Relaxed crystal structures

HfTi2C (C2/m), relaxed in r2SCAN:
{"group": "C2/m", "cell": {"a": 5.384, "b": 9.436, "c": 5.272, "beta": 109.22}, "sites": [["Hf", "4i", 0.2422, 0, 0.2602], ["Ti", "8j", 0.2551, 0.3238, 0.238], ["C", "4g", 0, 0.1701, 0]]}

TiV2C (P4/nmm), relaxed in PBEsol:
{"group": "P4/nmm", "origin": 2, "cell": {"a": 3.023, "c": 10.31}, "sites": [["Ti", "2c", 0.25, 0.25, 0.9011], ["C", "2c", 0.25, 0.25, 0.1062], ["V", "2c", 0.25, 0.25, 0.2954], ["V", "2c", 0.25, 0.25, 0.5701]]}

TiV2C (Cmcm), relaxed in PBEsol:
{"group": "Cmcm", "cell": {"a": 3.047, "b": 8.647, "c": 6.802}, "sites": [["Ti", "4c", 0, 0.0512, 0.25], ["V", "8f", 0, 0.3481, 0.0567], ["C", "4c", 0, 0.7633, 0.25]]}

NbV2C (Cmmm), relaxed in r2SCAN:
{"group": "Cmmm", "cell": {"a": 4.505, "b": 8.028, "c": 2.815}, "sites": [["Nb", "2a", 0, 0, 0], ["V", "4j", 0, 0.3252, 0.5], ["C", "2b", 0.5, 0, 0]]}

NbV2C (C2/m), relaxed in r2SCAN:
{"group": "C2/m", "cell": {"a": 8.032, "b": 4.482, "c": 2.841, "beta": 95.04}, "sites": [["Nb", "2a", 0, 0, 0], ["V", "4i", 0.3254, 0, 0.4479], ["C", "2b", 0, 0.5, 0]]}
